Relaxed surfaces of PtPdCo6 (P4/mmm)

Miller indices refer to the conventional cell with roughly a = 2.6 Å, c = 13.9 Å. A slab's termination, or an adsorbate's site, needn't be the most stable one. Unless it was free, the lattice is the bulk crystal's, which may come from another functional.

A (104) slab (30 Co, 5 Pd and 5 Pt atoms, net moment 61.2 μB), relaxed in r2SCAN:
40
Lattice="2.6259 0 0 0 17.514 0 0 0 22.8693" pbc="T T F"
Pd 0 5.579 7.148
Pt 0 14.345 7.153
Co 1.313 3.177 7.292
Co 1.313 11.976 7.258
Co 0 1.104 7.385
Co 1.313 7.803 7.428
Co 0 9.877 7.375
Co 1.313 16.545 7.423
Co 1.313 1.675 9.269
Pd 0 4.026 9.323
Co 1.313 10.431 9.261
Pt 0 12.771 9.325
Co 1.313 6.305 9.363
Co 0 8.35 9.365
Co 1.313 15.062 9.364
Co 0 17.12 9.375
Co 1.313 0.158 11.366
Pd 0 2.458 11.435
Co 0 6.832 11.429
Co 1.313 8.913 11.353
Pt 0 11.215 11.435
Co 0 15.597 11.44
Co 1.313 4.757 11.504
Co 1.313 13.516 11.516
Pd 0 0.89 13.547
Co 0 5.31 13.495
Co 1.313 7.368 13.506
Pt 0 9.659 13.544
Co 0 14.079 13.505
Co 1.313 16.125 13.506
Co 1.313 3.241 13.6
Co 1.313 11.998 13.608
Co 1.313 5.885 15.446
Co 1.313 14.626 15.441
Co 0 3.812 15.484
Co 0 12.553 15.494
Co 1.313 1.739 15.577
Co 1.313 10.454 15.612
Pt 0 8.084 15.716
Pd 0 16.85 15.721

A (001) slab (6 Co, 1 Pd and 1 Pt atoms, net moment 12.2 μB), relaxed in r2SCAN with the first 4 atoms held:
8
Lattice="2.6259 0 0 0 2.6259 0 0 0 26.3977" pbc="T T F"
Co 1.313 1.313 10.345
Pt 0 0 12.25
Co 1.313 1.313 14.156
Co 0 0 15.762
Co 1.313 1.313 7.143
Co 0 0 8.718
Co 1.313 1.313 17.367
Pd 0 0 19.2

A (103) slab (30 Co, 5 Pd and 5 Pt atoms, net moment 61.1 μB), relaxed in r2SCAN with the first 16 atoms held:
40
Lattice="2.6259 0 0 0 16.0771 0 0 0 25.3681" pbc="T T F"
Co 1.313 7.119 10.57
Pd 0 4.822 10.784
Co 1.313 2.525 10.999
Co 0 0.488 11.361
Co 1.313 14.521 11.718
Pt 0 12.217 11.929
Co 1.313 9.913 12.14
Co 0 7.869 12.497
Co 1.313 5.832 12.859
Pd 0 3.535 13.074
Co 1.313 1.238 13.289
Co 0 15.279 13.65
Co 1.313 13.235 14.007
Pt 0 10.93 14.218
Co 1.313 8.626 14.429
Co 0 6.582 14.786
Pt 0 14.764 7.276
Co 1.313 0.905 7.367
Co 1.313 12.432 7.7
Co 0 10.353 8.073
Pd 0 6.087 8.444
Co 1.313 8.305 8.401
Co 1.313 3.724 8.787
Co 0 1.759 9.129
Co 1.313 15.755 9.398
Pt 0 13.492 9.642
Co 1.313 11.182 9.857
Co 0 9.14 10.226
Co 1.313 4.555 15.138
Pd 0 2.233 15.357
Co 1.313 16.055 15.618
Co 0 14.014 15.896
Co 1.313 11.916 16.264
Co 1.313 7.444 16.61
Pt 0 9.629 16.578
Co 0 5.399 16.93
Co 1.313 3.363 17.256
Pd 0 1.04 17.738
Co 1.313 14.894 17.745
Co 0 12.899 17.957

A (102) slab (30 Co, 5 Pd and 5 Pt atoms, net moment 61.4 μB), relaxed in r2SCAN:
40
Lattice="2.6259 0 0 0 14.9665 0 0 0 26.5806" pbc="T T F"
Co 0 9.697 7.432
Co 1.313 7.747 7.944
Co 1.313 0.509 8.116
Pd 0 5.541 8.259
Pt 0 13.243 8.31
Co 1.313 3.228 8.922
Co 1.313 10.984 8.909
Co 0 8.942 9.631
Co 0 1.435 9.805
Co 1.313 6.891 10.193
Co 1.313 14.404 10.297
Pd 0 4.638 10.758
Pt 0 12.187 10.831
Co 1.313 9.943 11.422
Co 1.313 2.456 11.507
Co 0 7.948 12.016
Co 0 0.495 12.177
Co 1.313 5.984 12.658
Co 1.313 13.509 12.769
Pd 0 3.797 13.29
Pt 0 11.281 13.29
Co 1.313 9.052 13.811
Co 1.313 1.611 13.923
Co 0 7.1 14.403
Co 0 14.614 14.565
Co 1.313 5.139 15.073
Co 1.313 12.619 15.158
Pt 0 10.374 15.749
Pd 0 2.957 15.823
Co 1.313 8.158 16.283
Co 1.313 0.704 16.387
Co 0 6.159 16.775
Co 0 13.619 16.95
Co 1.313 4.367 17.659
Co 1.313 11.577 17.672
Pd 0 2.054 18.322
Pt 0 9.319 18.271
Co 1.313 7.086 18.464
Co 1.313 14.814 18.636
Co 0 12.864 19.149
